Relaxed structures from a DFT study of SiH2(NEt2)2 adsorbed on bare α-Al2O3(0001)

They can include metastable forms and reference structures, such as a clean host or a free molecule. Learned potentials proposed many of the starting structures, and made any amorphous part.

A slab (Al56C8H22N2O84Si), relaxed in r2SCAN+rVV10 with the first 35 atoms held:
173
Lattice="12.5758 0 0 -6.2879 10.891 0 0 0 31" pbc="T T F"
Al 0.001 0 5
Al 8.085 1.556 5
Al 3.594 3.112 5
Al -0.897 4.668 5
Al 7.187 6.224 5
Al 2.696 7.78 5
Al -1.796 9.335 5
O 11.002 0.59 5.137
O 1.299 1.069 5.137
O 3.871 1.453 5.137
O 6.511 2.146 5.137
O 9.383 2.625 5.137
O -0.621 3.009 5.137
O 2.019 3.702 5.137
O 4.892 4.181 5.137
O 7.464 4.565 5.137
O -2.472 5.258 5.137
O 0.401 5.737 5.137
O 2.972 6.121 5.137
O 5.612 6.814 5.137
O -4.091 7.293 5.137
O -1.519 7.677 5.137
O 1.121 8.369 5.137
O 3.994 8.848 5.137
O 6.565 9.233 5.137
O -3.37 9.925 5.137
O -0.498 10.404 5.137
O 2.074 10.789 5.137
Al 5.391 1.038 6.002
Al 0.899 2.594 6.002
Al 8.984 4.149 6.002
Al 4.492 5.705 6.002
Al 0.001 7.261 6.002
Al -4.49 8.817 6.002
Al 3.594 10.373 6.002
Al 2.695 0.519 6.285
Al 10.781 2.074 6.285
Al 6.29 3.63 6.282
Al 1.795 5.186 6.283
Al -2.692 6.743 6.286
Al 5.392 8.3 6.28
Al 0.896 9.853 6.284
O 4.275 0.061 7.284
O 6.79 0.562 7.285
O 9.59 0.936 7.284
O -0.221 1.624 7.288
O 2.3 2.119 7.284
O 5.103 2.492 7.281
O 7.868 3.172 7.286
O 10.386 3.666 7.286
O 0.608 4.04 7.281
O 3.383 4.731 7.276
O 5.898 5.229 7.282
O 8.695 5.599 7.282
O -1.109 6.282 7.288
O 1.402 6.779 7.283
O 4.21 7.163 7.273
O 6.971 7.839 7.282
O -3.094 8.34 7.276
O -0.288 8.715 7.277
O 2.485 9.405 7.273
O 4.997 9.898 7.281
O -4.781 10.265 7.274
Al 0.004 0.002 8.172
Al 8.082 1.554 8.183
Al 3.594 3.115 8.168
Al -0.897 4.661 8.174
Al 7.194 6.227 8.18
Al 2.696 7.792 8.159
Al -1.799 9.327 8.178
Al 5.382 1.033 8.58
Al 0.894 2.587 8.615
Al 8.981 4.144 8.582
Al 4.512 5.709 8.564
Al -0.002 7.262 8.612
Al -4.493 8.817 8.578
Al 3.592 10.38 8.581
O 1.108 0.95 9.448
O 3.011 6.344 9.437
O -1.526 7.893 9.449
O 1.313 8.27 9.441
O 8.371 0.102 9.489
O 11.166 0.48 9.479
O 3.871 1.668 9.47
O 6.669 2.028 9.488
O 9.195 2.534 9.491
O -0.589 3.237 9.53
O 2.175 3.62 9.477
O 4.694 4.097 9.48
O 7.473 4.767 9.487
O -2.303 5.135 9.469
O 0.23 5.592 9.48
O 5.786 6.699 9.479
O 8.298 7.2 9.482
O 3.81 8.767 9.48
O 6.577 9.432 9.484
O -3.212 9.808 9.486
O -0.69 10.314 9.484
Al 1.845 5.251 10.357
Al 2.675 0.525 10.462
Al 10.792 2.078 10.495
Al 6.269 3.627 10.479
Al -2.677 6.745 10.47
Al 5.384 8.3 10.477
Al 0.88 9.827 10.483
Al -0.003 0.015 10.746
Al 3.547 3.11 10.749
Al 2.671 7.791 10.739
Al 8.077 1.547 10.767
Al -0.91 4.673 10.76
Al 7.182 6.223 10.763
Al -1.786 9.314 10.767
O 1.539 6.651 11.513
O 6.951 0.437 11.63
O 9.599 1.143 11.636
O -0.397 1.532 11.597
O 2.42 2.014 11.571
O 5.075 2.701 11.623
O 7.662 3.072 11.629
O -2.031 3.565 11.632
O 3.142 4.647 11.601
O 6.048 5.114 11.623
O 8.704 5.808 11.626
O -1.282 6.207 11.553
O 4.191 7.359 11.613
O 6.776 7.746 11.624
O -2.921 8.222 11.629
O -0.27 8.87 11.604
O 2.287 9.297 11.632
O 5.168 9.785 11.62
O -4.78 10.486 11.634
O -2.209 10.856 11.617
Al 5.375 1.04 11.718
Al 8.963 4.145 11.724
Al 4.468 5.698 11.725
Al -4.498 8.82 11.701
Al 3.589 10.371 11.717
O 0.515 4.256 12.01
Al 0.005 7.234 12.082
Al 0.898 2.457 12.208
Si 0.497 4.685 13.699
H 2.63 0.574 13.805
H 0.893 9.339 13.813
N 0.125 6.662 13.893
H -1.926 6.317 14.038
H 2.146 7.161 13.973
N 0.894 2.717 14.072
H 2.95 3.039 14.102
H -1.134 2.272 14.22
H -0.862 4.435 14.232
H 1.855 4.961 14.222
H -1.472 7.96 14.4
H -0.096 0.913 14.576
C -1.182 6.916 14.565
C 1.258 7.339 14.584
C -0.213 1.991 14.738
C 2.216 2.499 14.704
C 2.628 1.038 14.794
C 1.072 8.839 14.768
H 3.639 0.969 15.205
H 1.983 9.258 15.202
H 1.97 0.463 15.449
H 0.248 9.075 15.444
H 1.443 6.861 15.552
H 2.23 2.963 15.698
C -1.207 6.61 16.054
C -0.338 2.281 16.225
H -0.905 5.581 16.257
H -0.426 3.353 16.412
H -2.222 6.739 16.435
H 11.344 1.798 16.622
H -0.554 7.271 16.625
H 0.518 1.909 16.79

A slab (Al56C8H22N2O84Si), relaxed in r2SCAN+rVV10 with the first 35 atoms held:
173
Lattice="12.5758 0 0 -6.2879 10.891 0 0 0 31" pbc="T T F"
Al 0.001 0 5
Al 8.085 1.556 5
Al 3.594 3.112 5
Al -0.897 4.668 5
Al 7.187 6.224 5
Al 2.696 7.78 5
Al -1.796 9.335 5
O 11.002 0.59 5.137
O 1.299 1.069 5.137
O 3.871 1.453 5.137
O 6.511 2.146 5.137
O 9.383 2.625 5.137
O -0.621 3.009 5.137
O 2.019 3.702 5.137
O 4.892 4.181 5.137
O 7.464 4.565 5.137
O -2.472 5.258 5.137
O 0.401 5.737 5.137
O 2.972 6.121 5.137
O 5.612 6.814 5.137
O -4.091 7.293 5.137
O -1.519 7.677 5.137
O 1.121 8.369 5.137
O 3.994 8.848 5.137
O 6.565 9.233 5.137
O -3.37 9.925 5.137
O -0.498 10.404 5.137
O 2.074 10.789 5.137
Al 5.391 1.038 6.002
Al 0.899 2.594 6.002
Al 8.984 4.149 6.002
Al 4.492 5.705 6.002
Al 0.001 7.261 6.002
Al -4.49 8.817 6.002
Al 3.594 10.373 6.002
Al 2.697 0.522 6.282
Al 10.781 2.075 6.285
Al 6.289 3.629 6.286
Al 1.797 5.187 6.285
Al -2.693 6.74 6.279
Al 5.389 8.298 6.282
Al 0.9 9.857 6.284
O 4.273 0.065 7.284
O 6.794 0.561 7.277
O 9.595 0.937 7.285
O -0.211 1.618 7.284
O 2.298 2.122 7.282
O 5.097 2.488 7.29
O 7.873 3.179 7.277
O 10.382 3.677 7.273
O 0.62 4.049 7.287
O 3.373 4.734 7.286
O 5.891 5.23 7.282
O 8.694 5.603 7.281
O -1.111 6.284 7.279
O 1.407 6.788 7.284
O 4.204 7.16 7.286
O 6.97 7.836 7.283
O -3.087 8.332 7.271
O -0.282 8.706 7.273
O 2.482 9.4 7.285
O 4.998 9.896 7.282
O -4.779 10.264 7.275
Al 0.005 0 8.168
Al 8.08 1.563 8.178
Al 3.588 3.117 8.176
Al -0.898 4.665 8.168
Al 7.186 6.214 8.18
Al 2.697 7.786 8.183
Al -1.783 9.327 8.158
Al 5.393 1.039 8.612
Al 0.896 2.603 8.618
Al 8.985 4.151 8.578
Al 4.489 5.71 8.582
Al 0.01 7.259 8.581
Al -4.498 8.795 8.56
Al 3.596 10.384 8.582
O 6.7 2.045 9.449
O -0.631 3.236 9.444
O -3.196 9.775 9.432
O -0.679 10.288 9.442
O 8.38 0.111 9.485
O 11.19 0.486 9.473
O 1.152 0.975 9.473
O 3.829 1.674 9.484
O 9.204 2.547 9.488
O 2.203 3.562 9.53
O 4.701 4.096 9.471
O 7.477 4.773 9.482
O -2.305 5.149 9.481
O 0.225 5.649 9.475
O 2.988 6.332 9.492
O 5.782 6.705 9.488
O 8.3 7.199 9.478
O -1.496 7.877 9.479
O 1.294 8.26 9.491
O 3.814 8.771 9.486
O 6.595 9.447 9.481
Al 2.728 0.437 10.34
Al 10.801 2.092 10.469
Al 6.281 3.615 10.469
Al 1.793 5.175 10.493
Al -2.688 6.747 10.474
Al 5.399 8.321 10.477
Al 0.888 9.884 10.487
Al -0.88 4.664 10.738
Al -1.771 9.351 10.74
Al 0.026 0.052 10.752
Al 8.064 1.558 10.763
Al 3.597 3.124 10.768
Al 7.191 6.229 10.764
Al 2.692 7.793 10.766
O 4.087 0.014 11.505
O 6.919 0.469 11.602
O 9.61 1.155 11.623
O -0.35 1.577 11.574
O 5.116 2.678 11.557
O 7.684 3.087 11.628
O -1.998 3.569 11.637
O 0.629 4.242 11.587
O 3.208 4.655 11.633
O 6.072 5.118 11.627
O 8.714 5.817 11.623
O -1.292 6.193 11.612
O 1.581 6.677 11.639
O 4.222 7.394 11.629
O 6.797 7.766 11.621
O -2.907 8.251 11.611
O -0.277 8.934 11.638
O 2.297 9.323 11.629
O 5.197 9.818 11.62
O -4.726 10.521 11.597
Al 8.992 4.153 11.703
Al 4.504 5.732 11.718
Al 0.002 7.269 11.726
Al -4.484 8.844 11.711
Al 3.607 10.385 11.727
Al 5.361 1.046 12.075
O 2.528 2.136 12.058
Al 0.756 2.68 12.272
Si 2.942 1.945 13.722
H 7.578 1.48 13.824
H -0.646 4.94 13.764
N 4.798 1.216 13.886
H 1.841 4.654 13.894
H 0.186 0.1 13.965
H 11.316 1.102 13.969
H 5.672 3.104 14.003
H -2.224 10.159 14
N 1.029 2.738 14.129
H 2.408 0.679 14.264
H 3.434 3.182 14.367
H -0.52 10.282 14.355
C -1.489 10.763 14.534
C 12.141 0.745 14.589
C 5.676 2.19 14.6
C 1.186 4.139 14.601
C -0.114 4.922 14.717
C 7.113 1.722 14.78
H 0.113 5.954 15.002
C 0.35 1.916 15.15
H 7.69 2.528 15.24
H 11.738 0.145 15.408
H 7.19 0.849 15.43
H -0.785 4.522 15.479
H 5.237 2.44 15.572
H 1.709 4.125 15.568
H -0.33 2.552 15.721
H 1.1 1.55 15.868
C -1.793 10.769 16.024
H 3.544 0.367 16.239
H -1.858 9.741 16.384
H 5.272 0.381 16.602

A slab (Al56C8H22N2O84Si), relaxed in r2SCAN+rVV10 with the first 35 atoms held:
173
Lattice="12.5758 0 0 -6.2879 10.891 0 0 0 31" pbc="T T F"
Al 0.001 0 5
Al 8.085 1.556 5
Al 3.594 3.112 5
Al -0.897 4.668 5
Al 7.187 6.224 5
Al 2.696 7.78 5
Al -1.796 9.335 5
O 11.002 0.59 5.137
O 1.299 1.069 5.137
O 3.871 1.453 5.137
O 6.511 2.146 5.137
O 9.383 2.625 5.137
O -0.621 3.009 5.137
O 2.019 3.702 5.137
O 4.892 4.181 5.137
O 7.464 4.565 5.137
O -2.472 5.258 5.137
O 0.401 5.737 5.137
O 2.972 6.121 5.137
O 5.612 6.814 5.137
O -4.091 7.293 5.137
O -1.519 7.677 5.137
O 1.121 8.369 5.137
O 3.994 8.848 5.137
O 6.565 9.233 5.137
O -3.37 9.925 5.137
O -0.498 10.404 5.137
O 2.074 10.789 5.137
Al 5.391 1.038 6.002
Al 0.899 2.594 6.002
Al 8.984 4.149 6.002
Al 4.492 5.705 6.002
Al 0.001 7.261 6.002
Al -4.49 8.817 6.002
Al 3.594 10.373 6.002
Al 2.7 0.519 6.287
Al 10.78 2.079 6.283
Al 6.289 3.629 6.282
Al 1.795 5.186 6.284
Al -2.694 6.741 6.287
Al 5.392 8.296 6.284
Al 0.896 9.855 6.282
O 4.276 0.06 7.283
O 6.799 0.556 7.276
O 9.596 0.929 7.273
O -0.22 1.61 7.295
O 2.29 2.119 7.278
O 5.1 2.492 7.275
O 7.872 3.181 7.266
O 10.388 3.672 7.281
O 0.604 4.045 7.287
O 3.372 4.731 7.282
O 5.887 5.236 7.275
O 8.697 5.608 7.281
O -1.11 6.288 7.279
O 1.403 6.78 7.284
O 4.2 7.166 7.29
O 6.975 7.842 7.286
O -3.084 8.343 7.294
O -0.284 8.706 7.278
O 2.486 9.391 7.281
O 5.002 9.896 7.289
O -4.773 10.27 7.29
Al 8.084 1.572 8.157
Al 3.59 3.106 8.17
Al -0.906 4.674 8.184
Al 7.186 6.218 8.175
Al 2.683 7.776 8.188
Al -1.78 9.336 8.189
Al -6.275 10.884 8.195
Al 3.595 10.375 8.536
Al 5.389 1.034 8.609
Al 0.888 2.594 8.578
Al 8.986 4.154 8.61
Al 4.491 5.711 8.57
Al -0.006 7.257 8.579
Al -4.473 8.815 8.583
O 6.702 2.042 9.43
O 8.404 0.08 9.479
O 11.146 0.454 9.515
O 1.108 0.987 9.504
O 3.862 1.674 9.451
O 9.191 2.52 9.453
O -0.616 3.209 9.496
O 2.17 3.584 9.492
O 4.697 4.102 9.469
O 7.459 4.777 9.454
O -2.284 5.155 9.462
O 0.212 5.651 9.492
O 2.992 6.332 9.489
O 5.78 6.702 9.483
O 8.309 7.201 9.497
O -1.494 7.873 9.506
O 1.289 8.244 9.481
O 3.813 8.796 9.514
O 6.605 9.437 9.494
O -3.192 9.814 9.509
O -0.679 10.286 9.452
Al 6.288 3.614 10.442
Al 2.746 0.533 10.502
Al 10.747 2.101 10.495
Al 1.78 5.181 10.486
Al -2.696 6.721 10.501
Al 5.413 8.289 10.499
Al 0.884 9.864 10.479
Al 8.069 1.567 10.721
Al 3.604 3.099 10.749
Al 0.023 0.008 10.791
Al -0.946 4.659 10.775
Al 7.212 6.191 10.754
Al 2.686 7.777 10.783
Al -1.777 9.371 10.785
Al 3.607 10.359 11.38
O 6.954 0.455 11.549
O 4.177 0.032 11.629
O 9.587 1.13 11.593
O -0.413 1.535 11.637
O 2.482 2.008 11.641
O 5.118 2.694 11.572
O 7.651 3.059 11.624
O 10.49 3.571 11.619
O 0.594 4.257 11.629
O 3.185 4.625 11.618
O 6.067 5.107 11.604
Al 4.486 5.699 11.646
O 8.711 5.749 11.626
O 1.571 6.662 11.629
O 4.219 7.362 11.621
O 6.807 7.722 11.631
O -2.899 8.233 11.641
O -0.27 8.924 11.649
O 2.289 9.31 11.608
O 5.189 9.776 11.615
O -4.734 10.486 11.646
Al 0.898 2.599 11.655
O -1.311 6.182 11.652
Al -0.009 7.256 11.668
Al -4.482 8.815 11.678
Al 5.469 1.1 12.099
Al 8.932 4.111 12.119
H 9.536 1.802 13.611
H 3.285 0.502 13.673
H 6.006 4.109 13.722
H 7.782 6.268 13.732
N 6.016 1.487 14.015
H 10.643 3.064 14.036
H 0.061 10.28 13.971
H 7.781 0.346 14.083
N 8.627 3.65 14.06
C 9.694 2.609 14.329
Si 6.883 3.098 14.294
H 4.28 2.614 14.386
C 6.769 0.26 14.483
C 3.721 0.565 14.67
H -2.684 5.172 14.71
C 4.729 1.7 14.787
C 7.9 5.992 14.779
H -2.13 10.486 14.912
C 8.876 4.839 14.953
H 6.918 5.77 15.199
H 8.295 6.856 15.316
H 2.917 0.756 15.384
C 9.793 2.082 15.749
H 10.53 1.277 15.751
H 4.971 1.882 15.838
H 6.829 3.149 15.784
C 6.779 0.023 15.984
H 8.876 4.509 15.995
H 8.856 1.667 16.115
H 1.216 10.129 16.206
H -0.479 10.581 16.354
H 10.132 2.836 16.46
H 7.062 0.909 16.552

The free adsorbate (C8H22N2Si), relaxed in r2SCAN+rVV10:
33
C8H22N2Si
Si 0.041 0.089 -1.347
H -1.133 -0.059 -2.253
H 1.292 0.264 -2.14
C -0.736 1.438 2.004
C -1.116 1.696 0.55
N -0.01 1.499 -0.379
C 0.919 2.611 -0.503
C 0.412 3.742 -1.393
H -0.427 0.4 2.134
H 0.089 2.08 2.317
H -1.581 1.634 2.668
H -1.932 1.021 0.27
H -1.516 2.712 0.443
H 1.15 3.004 0.495
H 1.861 2.231 -0.908
H -0.538 4.138 -1.032
H 0.261 3.383 -2.413
H 1.128 4.566 -1.421
C -1.724 -2.814 0.621
C -0.931 -2.438 -0.625
N 0.005 -1.345 -0.409
C 1.082 -1.587 0.543
C 2.046 -2.691 0.126
H -2.252 -1.944 1.018
H -1.082 -3.209 1.409
H -2.459 -3.585 0.382
H -0.414 -3.329 -1.007
H -1.621 -2.128 -1.412
H 1.632 -0.648 0.664
H 0.67 -1.816 1.535
H 1.55 -3.661 0.075
H 2.472 -2.477 -0.856
H 2.862 -2.776 0.845
